Relaxed structures: P31c Ge3N4(10-10) on I-42d CuGaS2(101)

2 cells of Ge3N4(10-10) on 3 of CuGaS2(101), with [1-21-3] along [1-3-1]; the film is strained by −1.2% and −3.0% in the plane and +1.6% along its normal. The learned potential PET-MAD placed the film on the substrate, for up to three pairs of terminations. DFT then relaxed up to 6 Å on each side of the interface, with the rest of the substrate held and the rest of the film rigid, and the same atoms of each slab alone.

The interface (30 Cu, 30 Ga, 72 Ge, 96 N and 60 S atoms), relaxed in r2SCAN+rVV10:
288
Lattice="7.9583 5.8653 0 -7.9583 5.8653 0 0 0 60.48" pbc="T T F"
S -6.631 5.031 7.634
S -1.326 5.031 7.634
S 3.98 5.031 7.634
S 1.266 2.735 8.621
S -1.387 8.601 8.621
S 3.919 8.601 8.621
Ga -5.686 6.636 8.76
Ga -0.381 6.636 8.76
Ga 4.925 6.636 8.76
Ga -2.661 4.394 9.314
Ga 2.645 4.394 9.314
Ga -0.008 10.259 9.314
S -3.904 6.236 10.043
S 1.401 6.236 10.043
S 6.707 6.236 10.043
Cu 0.099 2.175 10.503
Cu -2.554 8.04 10.503
Cu 2.752 8.04 10.503
S -1.339 3.873 11.144
S 3.967 3.873 11.144
S 1.314 9.738 11.144
Cu -5.339 5.646 11.725
Cu -0.033 5.646 11.725
Cu 5.272 5.646 11.725
S 1.327 1.569 12.337
S -1.326 7.435 12.337
S 3.98 7.435 12.337
Ga -2.653 3.332 12.926
Ga 2.653 3.332 12.926
Ga 0 9.197 12.926
S -3.982 5.098 13.518
S 1.324 5.098 13.518
S 6.629 5.098 13.518
Ga 0 0.999 14.109
Ga -2.653 6.865 14.109
Ga 2.653 6.865 14.109
S -1.326 2.767 14.703
S -3.979 8.632 14.703
S 1.326 8.632 14.703
Cu -5.306 4.532 15.292
Cu 0 4.532 15.292
Cu 5.306 4.532 15.292
S -6.629 6.298 15.884
S -1.324 6.298 15.884
S 3.982 6.298 15.884
Cu -2.653 2.199 16.475
Cu 2.653 2.199 16.475
Cu 0 8.065 16.475
S -3.979 3.964 17.064
S 1.326 3.964 17.064
S -1.326 9.83 17.064
Ga -2.653 5.732 17.658
Ga 2.653 5.732 17.658
Ga 0 11.597 17.658
S -1.329 1.633 18.25
S -3.982 7.498 18.25
S 1.324 7.498 18.25
Ga 0 3.399 18.841
Ga -2.653 9.264 18.841
Ga 2.653 9.264 18.841
S -6.632 5.166 19.435
S -1.326 5.166 19.435
S 3.979 5.166 19.435
Cu -5.306 6.931 20.024
Cu 0 6.932 20.024
Cu 5.306 6.931 20.024
S 1.329 2.832 20.615
S -1.324 8.698 20.615
S 3.982 8.698 20.615
Cu -2.653 4.599 21.207
Cu 2.653 4.599 21.207
Cu 0 10.464 21.207
S -3.979 6.364 21.796
S 1.326 6.364 21.796
S 6.632 6.364 21.796
Ga 0 2.266 22.39
Ga -2.653 8.131 22.39
Ga 2.653 8.131 22.39
S -1.329 4.032 22.981
S 3.977 4.032 22.981
S 1.324 9.898 22.981
Ga -5.306 5.798 23.573
Ga 0 5.798 23.573
Ga 5.306 5.799 23.573
S 1.326 1.701 24.167
S -1.326 7.566 24.167
S 3.979 7.566 24.167
Cu -2.653 3.466 24.756
Cu 2.653 3.466 24.756
Cu 0 9.331 24.756
S -3.969 5.24 25.34
S 1.335 5.214 25.331
S 6.612 5.236 25.374
Cu -2.686 7.026 25.925
Cu 2.664 6.964 25.94
Cu 0.039 1.095 25.975
S -1.328 2.865 26.502
S 3.99 2.95 26.512
S 1.391 8.779 26.457
Ga 0.031 4.611 27.113
Ga -5.289 4.687 27.126
Ga 5.333 4.676 27.231
S -1.262 6.425 27.594
S 3.89 6.415 27.766
S -6.577 6.468 27.769
Ga -0.042 8.294 28.153
Ga -2.599 2.265 28.301
Ga 2.673 2.434 28.319
S -3.933 4.062 28.907
S -1.173 10.07 28.906
S 1.196 4.032 28.969
Cu -2.864 5.979 29.047
Cu 2.365 5.951 29.451
S -3.634 7.897 29.818
Cu 0.436 0.36 29.897
S -1.628 1.206 30.031
S 1.005 7.729 30.062
Cu 2.465 9.344 30.394
Cu -0.669 8.209 31.502
Cu -0.739 2.206 31.638
Ge -5.8 5.689 31.675
Ge 2.573 5.506 31.751
Ge -3.852 8.259 32.03
N -5.131 3.818 32.326
N 2.988 3.774 32.369
N -2.097 3.043 32.641
N -2.153 8.61 32.558
N 0.932 5.262 32.74
N -4.658 6.746 32.709
Ge 4.113 8.477 32.736
N 3.51 6.739 32.77
N 0.696 11.117 32.833
N 0.297 2.311 33.194
N 0.277 8.152 33.155
Ge 1.485 3.642 33.432
Ge 1.35 9.539 33.469
Ge 0.476 0.695 34.045
Ge 0.5 6.532 33.954
Ge -1.632 2.552 34.386
Ge -1.771 8.335 34.352
Ge -4.449 6.611 34.545
Ge 3.51 6.537 34.599
N -1.079 6.673 34.831
N 4.365 8.222 34.778
N -1.112 0.856 34.892
N -3.502 8.085 35.06
N 1.865 3.625 35.234
N -3.588 5.162 35.219
N 1.825 6.581 35.236
N 1.832 9.494 35.238
N 4.375 5.146 35.297
N -6.121 6.574 35.251
N -1.053 9.671 35.446
N -1.059 3.819 35.549
Ge 3.576 3.593 35.838
Ge -4.419 3.665 35.825
Ge -1.895 5.428 35.839
Ge 6.08 5.394 35.847
Ge 0.514 3.608 36.442
Ge 0.469 9.464 36.432
Ge -6.438 6.55 37.026
Ge 1.513 6.548 37.018
N 0.564 2.154 37.525
N 0.608 5.072 37.514
N 0.564 8.02 37.525
N 0.608 10.937 37.514
N -2.106 5.76 37.63
N 5.853 5.76 37.63
N -4.357 3.738 37.679
N 3.602 3.738 37.679
N -4.916 6.694 38.002
N 3.042 6.694 38.002
Ge -3.745 5.343 38.321
Ge 4.214 5.343 38.321
Ge -0.719 5.345 38.751
Ge 7.239 5.345 38.751
Ge 3.258 2.413 38.891
Ge 3.258 8.278 38.891
Ge 0.234 2.411 39.32
Ge 0.234 8.276 39.32
N -0.938 3.761 39.639
N -0.938 9.626 39.639
N -0.374 0.805 39.962
N 1.873 2.828 40.011
N -0.374 6.67 39.962
N 1.873 8.694 40.011
N -3.414 5.086 40.115
N 4.544 5.086 40.115
N -3.37 8.001 40.124
N 4.588 8.001 40.124
Ge -2.459 3.614 40.632
Ge -2.459 9.479 40.632
Ge -3.487 6.531 41.207
Ge 4.472 6.531 41.207
Ge -0.443 0.677 41.791
Ge 2.096 2.472 41.8
Ge -0.443 6.542 41.791
Ge 2.095 8.337 41.8
N -5.041 6.728 42.119
N 2.917 6.728 42.119
N 0.408 2.167 42.405
N -2.141 3.613 42.432
N -2.14 6.545 42.429
N 5.818 6.545 42.429
N 0.408 8.033 42.405
N -2.141 9.478 42.432
N 0.409 5.099 42.458
N 0.409 10.965 42.458
N -5.041 3.794 42.747
N 2.917 3.794 42.747
Ge -0.444 3.61 43.071
Ge -5.862 5.404 43.065
Ge 2.096 5.404 43.065
Ge -0.445 9.476 43.071
Ge -3.484 3.6 43.657
Ge 4.475 3.6 43.657
Ge -2.459 6.548 44.23
Ge 5.499 6.548 44.23
N -3.372 5.072 44.736
N 4.587 5.072 44.736
N -3.415 8.02 44.747
N 4.543 8.02 44.747
N -0.378 3.738 44.9
N -6.085 5.76 44.852
N 1.874 5.76 44.852
N -0.378 9.603 44.9
N -0.937 0.829 45.224
N -0.937 6.694 45.224
Ge 0.235 5.343 45.543
Ge 0.235 11.209 45.543
Ge -4.699 5.345 45.973
Ge 3.26 5.345 45.973
Ge -0.721 2.413 46.113
Ge -0.721 8.278 46.113
Ge -3.745 8.276 46.541
Ge 4.213 8.276 46.541
N -4.917 3.761 46.86
N 3.042 3.761 46.86
N -2.106 2.828 47.233
N -4.353 6.67 47.184
N 3.605 6.67 47.184
N -2.106 8.694 47.233
N 0.609 2.136 47.346
N 0.565 5.086 47.337
N 0.609 8.001 47.346
N 0.565 10.951 47.337
Ge 1.506 3.612 47.823
Ge 1.506 9.477 47.823
Ge 0.485 0.675 48.432
Ge 0.485 6.54 48.432
Ge -1.873 2.492 49.046
Ge -4.415 6.57 49.032
Ge 3.543 6.57 49.032
Ge -1.873 8.357 49.046
N -1.04 0.893 49.391
N -1.04 6.758 49.391
N 1.81 3.651 49.59
N -6.12 6.62 49.632
N 1.838 6.62 49.632
N -3.597 8.106 49.554
N 4.361 8.106 49.554
N 1.81 9.516 49.59
N -1.142 3.795 50.052
N -3.608 5.279 50.053
N 4.35 5.279 50.053
N -1.142 9.66 50.052
Ge -4.454 3.667 50.173
Ge 3.505 3.667 50.173
Ge 0.475 3.644 50.843
Ge -1.437 5.549 50.766
Ge 6.521 5.549 50.766
Ge 0.475 9.509 50.843
Ge -6.62 6.554 51.418
Ge 1.338 6.554 51.418
N 0.243 5.22 51.669
N 0.243 11.085 51.669
N 0.854 2.364 52.072
N -4.449 3.838 52.062
N 3.509 3.838 52.062
Ge -3.775 5.603 52.077
Ge 4.183 5.603 52.077
N 0.854 8.229 52.072
N -2.168 6.173 52.297
N 5.79 6.173 52.297
N -5.17 6.619 52.604
N 2.788 6.619 52.604
Ge 2.522 2.559 52.843
Ge 2.522 8.424 52.843

The strained slab of P31c Ge3N4(10-10) alone (72 Ge and 96 N atoms), relaxed in r2SCAN+rVV10:
168
Lattice="7.9583 5.8653 0 -7.9583 5.8653 0 0 0 34.56" pbc="T T F"
Ge -5.39 5.487 7.076
Ge 2.571 5.485 7.082
N 2.804 3.703 7.171
N 2.804 9.572 7.171
N -2.136 3.288 7.458
N -2.136 9.152 7.458
N -7.078 5.29 7.715
N 0.88 5.289 7.715
N -4.394 6.791 7.69
N 3.568 6.793 7.689
Ge -3.74 8.576 7.694
Ge 4.218 8.58 7.694
N 0.247 2.269 8.062
N 0.247 8.133 8.064
Ge 1.338 3.592 8.353
Ge 1.338 9.459 8.352
Ge 0.472 0.713 8.934
Ge 0.472 6.578 8.936
Ge -1.425 2.638 8.99
Ge -1.424 8.504 8.991
Ge -4.433 6.628 9.597
Ge 3.526 6.629 9.598
N -1.139 0.89 9.717
N -1.139 6.755 9.717
N -3.603 8.245 9.698
N 4.354 8.247 9.698
N 1.848 3.677 10.128
N 1.848 9.542 10.129
N -3.581 5.196 10.207
N 4.376 5.196 10.208
N -6.134 6.582 10.168
N 1.826 6.582 10.17
N -1.012 3.858 10.344
N -1.013 9.723 10.345
Ge -4.407 3.665 10.738
Ge 3.552 3.663 10.737
Ge -1.856 5.445 10.727
Ge 6.102 5.445 10.727
Ge 0.492 3.622 11.334
Ge 0.492 9.488 11.335
Ge -6.44 6.559 11.943
Ge 1.519 6.559 11.943
N 0.575 2.167 12.428
N 0.619 5.085 12.417
N 0.575 8.033 12.428
N 0.619 10.95 12.417
N -2.095 5.773 12.534
N 5.864 5.773 12.534
N -4.346 3.751 12.582
N 3.613 3.751 12.582
N -4.905 6.707 12.905
N 3.054 6.707 12.905
Ge -3.733 5.356 13.224
Ge 4.225 5.356 13.224
Ge -0.708 5.358 13.654
Ge 7.25 5.358 13.654
Ge 3.269 2.426 13.794
Ge 3.269 8.291 13.794
Ge 0.245 2.424 14.223
Ge 0.245 8.289 14.223
N -0.927 3.774 14.542
N -0.926 9.639 14.542
N -0.363 0.818 14.865
N 1.884 2.841 14.914
N -0.363 6.683 14.865
N 1.884 8.707 14.914
N -3.403 5.099 15.018
N 4.555 5.099 15.018
N -3.359 8.014 15.027
N 4.6 8.014 15.027
Ge -2.448 3.627 15.535
Ge -2.448 9.492 15.535
Ge -3.475 6.544 16.11
Ge 4.483 6.544 16.11
Ge -0.432 0.69 16.694
Ge 2.107 2.485 16.703
Ge -0.432 6.555 16.694
Ge 2.107 8.351 16.703
N -5.03 6.742 17.022
N 2.928 6.742 17.022
N 0.42 2.181 17.308
N -2.13 3.626 17.336
N -2.129 6.558 17.332
N 5.829 6.558 17.332
N 0.42 8.046 17.308
N -2.13 9.491 17.336
N 0.421 5.112 17.361
N 0.421 10.978 17.361
N -5.03 3.808 17.65
N 2.929 3.808 17.65
Ge -0.433 3.623 17.974
Ge -5.851 5.418 17.968
Ge 2.107 5.418 17.968
Ge -0.433 9.489 17.974
Ge -3.473 3.613 18.56
Ge 4.486 3.613 18.56
Ge -2.447 6.561 19.133
Ge 5.511 6.561 19.133
N -3.36 5.085 19.639
N 4.598 5.085 19.639
N -3.404 8.033 19.65
N 4.554 8.033 19.65
N -0.366 3.751 19.803
N -6.074 5.773 19.755
N 1.885 5.773 19.755
N -0.366 9.616 19.803
N -0.925 0.842 20.127
N -0.925 6.707 20.127
Ge 0.246 5.356 20.446
Ge 0.246 11.222 20.446
Ge -4.688 5.358 20.876
Ge 3.271 5.358 20.876
Ge -0.71 2.426 21.016
Ge -0.71 8.291 21.016
Ge -3.734 8.289 21.445
Ge 4.225 8.289 21.445
N -4.906 3.774 21.764
N 3.053 3.774 21.764
N -2.095 2.841 22.136
N -4.342 6.683 22.087
N 3.616 6.683 22.087
N -2.095 8.707 22.136
N 0.621 2.149 22.249
N 0.576 5.099 22.24
N 0.621 8.014 22.249
N 0.576 10.964 22.24
Ge 1.517 3.625 22.726
Ge 1.517 9.491 22.726
Ge 0.496 0.688 23.335
Ge 0.496 6.553 23.335
Ge -1.862 2.505 23.949
Ge -4.404 6.583 23.935
Ge 3.554 6.584 23.935
Ge -1.862 8.37 23.949
N -1.029 0.906 24.294
N -1.029 6.772 24.294
N 1.821 3.664 24.493
N -6.109 6.633 24.535
N 1.849 6.633 24.535
N -3.586 8.119 24.457
N 4.372 8.119 24.457
N 1.821 9.529 24.493
N -1.131 3.808 24.955
N -3.597 5.292 24.956
N 4.361 5.292 24.956
N -1.131 9.673 24.955
Ge -4.442 3.68 25.076
Ge 3.516 3.68 25.076
Ge 0.487 3.657 25.746
Ge -1.426 5.562 25.669
Ge 6.532 5.562 25.669
Ge 0.487 9.522 25.746
Ge -6.609 6.567 26.321
Ge 1.349 6.567 26.321
N 0.255 5.233 26.572
N 0.255 11.098 26.572
N 0.865 2.377 26.975
N -4.438 3.851 26.965
N 3.52 3.851 26.965
Ge -3.764 5.616 26.98
Ge 4.195 5.616 26.98
N 0.865 8.242 26.975
N -2.157 6.186 27.2
N 5.802 6.186 27.2
N -5.159 6.632 27.507
N 2.8 6.632 27.507
Ge 2.534 2.572 27.746
Ge 2.534 8.437 27.746

The interface (30 Cu, 30 Ga, 72 Ge, 96 N and 60 S atoms), relaxed in r2SCAN+rVV10:
288
Lattice="7.9583 5.8653 0 -7.9583 5.8653 0 0 0 60.48" pbc="T T F"
S -1.647 1.563 7.847
S -4.299 7.428 7.847
S 1.006 7.428 7.847
Cu -0.073 0.267 8.401
Cu -2.726 6.132 8.401
Cu 2.58 6.132 8.401
Cu -0.305 2.854 9.053
Cu -2.958 8.719 9.053
Cu 2.348 8.719 9.053
S -6.537 4.95 9.353
S -1.231 4.95 9.353
S 4.074 4.95 9.353
Ga -5.22 6.821 9.804
Ga 0.085 6.821 9.804
Ga 5.391 6.821 9.804
S 1.361 2.685 10.51
S -1.292 8.55 10.51
S 4.013 8.55 10.51
Ga -2.66 4.486 11.099
Ga 2.645 4.486 11.099
Ga -0.008 10.351 11.099
S -3.987 6.245 11.683
S 1.318 6.245 11.683
S 6.624 6.245 11.683
Cu 0.001 2.138 12.261
Cu -2.652 8.004 12.261
Cu 2.654 8.004 12.261
S -1.324 3.899 12.86
S 3.982 3.899 12.86
S 1.329 9.764 12.86
Cu -5.306 5.665 13.452
Cu 0 5.665 13.452
Cu 5.306 5.665 13.452
S 1.326 1.565 14.041
S -1.326 7.43 14.041
S 3.979 7.43 14.041
Ga -2.653 3.332 14.634
Ga 2.653 3.332 14.634
Ga 0 9.197 14.634
S -3.982 5.098 15.226
S 1.324 5.098 15.226
S 6.629 5.098 15.226
Ga 0 0.999 15.817
Ga -2.653 6.865 15.817
Ga 2.653 6.865 15.817
S -1.326 2.767 16.411
S -3.979 8.632 16.411
S 1.326 8.632 16.411
Cu -5.306 4.532 17
Cu 0 4.532 17
Cu 5.306 4.532 17
S -6.629 6.298 17.592
S -1.324 6.298 17.592
S 3.982 6.298 17.592
Cu -2.653 2.199 18.183
Cu 2.653 2.199 18.183
Cu 0 8.065 18.183
S -3.979 3.964 18.773
S 1.326 3.964 18.773
S -1.326 9.83 18.773
Ga -2.653 5.732 19.366
Ga 2.653 5.732 19.366
Ga 0 11.597 19.366
S -1.329 1.633 19.958
S -3.982 7.498 19.958
S 1.324 7.498 19.958
Ga 0 3.399 20.549
Ga -2.653 9.264 20.549
Ga 2.653 9.264 20.549
S -6.632 5.166 21.143
S -1.326 5.166 21.143
S 3.979 5.166 21.143
Cu -5.306 6.931 21.732
Cu 0 6.932 21.732
Cu 5.306 6.931 21.732
S 1.329 2.832 22.324
S -1.324 8.698 22.324
S 3.982 8.698 22.324
Cu -2.653 4.599 22.915
Cu 2.653 4.599 22.915
Cu 0 10.464 22.915
S -3.979 6.364 23.505
S 1.326 6.364 23.505
S 6.632 6.364 23.505
Ga 0 2.266 24.098
Ga -2.653 8.131 24.098
Ga 2.653 8.131 24.098
S -1.329 4.032 24.69
S 3.977 4.032 24.69
S 1.324 9.898 24.69
Ga -5.294 5.806 25.27
Ga 0.009 5.801 25.276
Ga 5.269 5.837 25.256
S 1.398 1.714 25.848
S 3.919 7.577 25.923
S -1.417 7.478 25.951
Cu -0.299 9.376 26.082
Cu -2.631 3.436 26.454
Cu 2.719 3.48 26.58
S -4.026 5.163 27.042
S 1.386 5.327 26.995
S 6.629 5.263 26.969
Cu 0.294 0.934 27.702
Cu -2.74 6.932 27.793
Cu 2.608 7.106 27.821
S -1.019 2.801 27.967
S -4.061 8.663 28.447
Ga 5.202 4.603 28.675
Ga -5.402 4.715 28.831
Ga 0.082 4.667 28.753
S 1.375 8.64 29.065
S -1.223 6.42 29.44
S 4.042 6.383 29.439
Ga -2.321 2.061 29.589
S -6.538 6.467 29.652
S -3.445 4.043 29.93
S -1.056 10.288 30.098
S 1.44 4.479 30.426
Ga 2.427 2.516 30.452
Ga 1.517 8.705 31.363
Ge -1.583 5.969 31.618
N -1.998 1.832 31.731
Ge 6.272 5.736 31.68
Ge -3.334 3.184 31.96
N 3.032 2.403 32.274
N -2.058 7.611 32.284
N 2.988 8.572 32.503
N -0.134 0.28 32.633
N -2.46 4.647 32.619
N 0.047 6.201 32.574
Ge -3.286 8.816 32.623
N 5.126 4.75 32.659
N 0.376 9.165 32.793
N 0.551 3.225 33.028
Ge -0.635 1.942 33.17
Ge -0.577 7.759 33.337
Ge 0.329 4.86 33.769
Ge 0.309 10.698 33.787
Ge 2.237 2.946 33.902
Ge 2.649 8.923 34.298
Ge -2.663 4.827 34.446
Ge 5.22 4.856 34.479
N -6.064 4.697 34.645
N 1.947 4.698 34.574
N -3.594 9.057 34.579
N -3.594 3.322 34.893
N -1.082 1.914 34.993
N -0.982 4.879 35.065
N -3.571 6.25 35.058
N 4.374 6.281 35.119
N -1.036 7.802 35.087
N -1.021 10.669 35.055
N 1.825 1.706 35.229
N 1.836 7.585 35.256
Ge -5.275 6.007 35.639
Ge 2.666 5.968 35.633
Ge -2.769 7.777 35.629
Ge 5.214 7.792 35.667
Ge 0.296 1.946 36.204
Ge 0.325 7.812 36.261
Ge -0.697 4.869 36.836
Ge -0.698 10.731 36.83
N 0.206 0.479 37.319
N 0.25 3.397 37.33
N 0.206 6.344 37.319
N 0.25 9.262 37.33
N -5.039 5.656 37.435
N 2.919 5.656 37.435
N -2.788 7.678 37.483
N 5.17 7.678 37.483
N -2.229 4.722 37.806
N 5.729 4.722 37.806
Ge -3.4 6.073 38.125
Ge 4.558 6.073 38.125
Ge -6.425 6.072 38.555
Ge 1.533 6.072 38.555
Ge -2.445 3.138 38.695
Ge -2.445 9.003 38.695
Ge 0.579 3.14 39.124
Ge 0.579 9.005 39.124
N 1.751 1.79 39.443
N 1.751 7.655 39.443
N -1.06 2.723 39.815
N 1.188 4.746 39.766
N -1.059 8.588 39.815
N 1.188 10.611 39.766
N -3.775 3.415 39.929
N 4.184 3.415 39.929
N -3.73 6.33 39.919
N 4.228 6.33 39.919
Ge -4.686 7.802 40.436
Ge 3.273 7.802 40.436
Ge -3.658 4.885 41.011
Ge 4.3 4.885 41.011
Ge -1.282 3.079 41.604
Ge 1.257 4.874 41.595
Ge -1.282 8.944 41.604
Ge 1.257 10.739 41.595
N -2.104 4.688 41.923
N 5.855 4.688 41.923
N 0.405 3.383 42.21
N -5.004 4.871 42.234
N 2.954 4.871 42.234
N -5.004 7.803 42.237
N 2.955 7.803 42.237
N 0.405 9.248 42.21
N 0.404 0.451 42.262
N 0.404 6.317 42.262
N -2.104 1.756 42.551
N -2.104 7.622 42.551
Ge 1.258 1.941 42.875
Ge -1.283 6.012 42.869
Ge 6.676 6.012 42.869
Ge 1.258 7.806 42.875
Ge -3.661 7.816 43.461
Ge 4.297 7.816 43.461
Ge -4.686 4.868 44.035
Ge 3.272 4.868 44.035
N -3.773 6.344 44.54
N 4.185 6.344 44.54
N -3.729 3.397 44.551
N 4.229 3.397 44.551
N 1.191 1.813 44.705
N -1.06 5.656 44.657
N 6.898 5.656 44.657
N 1.191 7.678 44.705
N -6.208 4.722 45.028
N 1.75 4.722 45.028
Ge -7.379 6.073 45.347
Ge 0.579 6.073 45.347
Ge -2.446 6.072 45.777
Ge 5.512 6.072 45.777
Ge 1.535 3.138 45.917
Ge 1.535 9.003 45.917
Ge -3.4 3.14 46.346
Ge -3.4 9.005 46.346
N -2.228 1.79 46.665
N -2.228 7.655 46.665
N 2.92 2.723 47.037
N -2.791 4.746 46.988
N 5.167 4.746 46.988
N 2.92 8.588 47.037
N 0.249 0.465 47.141
N 0.249 6.33 47.141
N 0.204 3.415 47.151
N 0.204 9.28 47.151
Ge -0.692 1.939 47.627
Ge -0.692 7.804 47.627
Ge 0.329 4.876 48.237
Ge 0.328 10.741 48.237
Ge -2.729 4.846 48.837
Ge 5.229 4.846 48.837
Ge 2.687 3.059 48.85
Ge 2.687 8.925 48.85
N -6.105 4.658 49.195
N 1.854 4.658 49.195
N -0.996 1.9 49.394
N -3.547 3.31 49.358
N 4.411 3.31 49.358
N -1.024 4.796 49.436
N -0.996 7.765 49.394
N -1.024 10.662 49.436
N 1.956 1.756 49.856
N -3.537 6.137 49.857
N 4.422 6.137 49.857
N 1.956 7.622 49.856
Ge -2.691 7.749 49.977
Ge 5.267 7.749 49.977
Ge 0.338 1.907 50.647
Ge -5.708 5.867 50.57
Ge 2.251 5.867 50.57
Ge 0.338 7.772 50.647
Ge -0.524 4.862 51.223
Ge -0.524 10.727 51.223
N -7.388 6.196 51.474
N 0.57 6.196 51.474
N -0.04 3.187 51.877
Ge -3.37 5.813 51.881
Ge 4.588 5.813 51.881
N -2.696 7.578 51.866
N 5.263 7.578 51.866
N -0.04 9.052 51.877
N -4.977 5.243 52.102
N 2.981 5.243 52.102
N -1.975 4.797 52.408
N 5.984 4.797 52.408
Ge -1.709 2.992 52.648
Ge -1.709 8.857 52.648
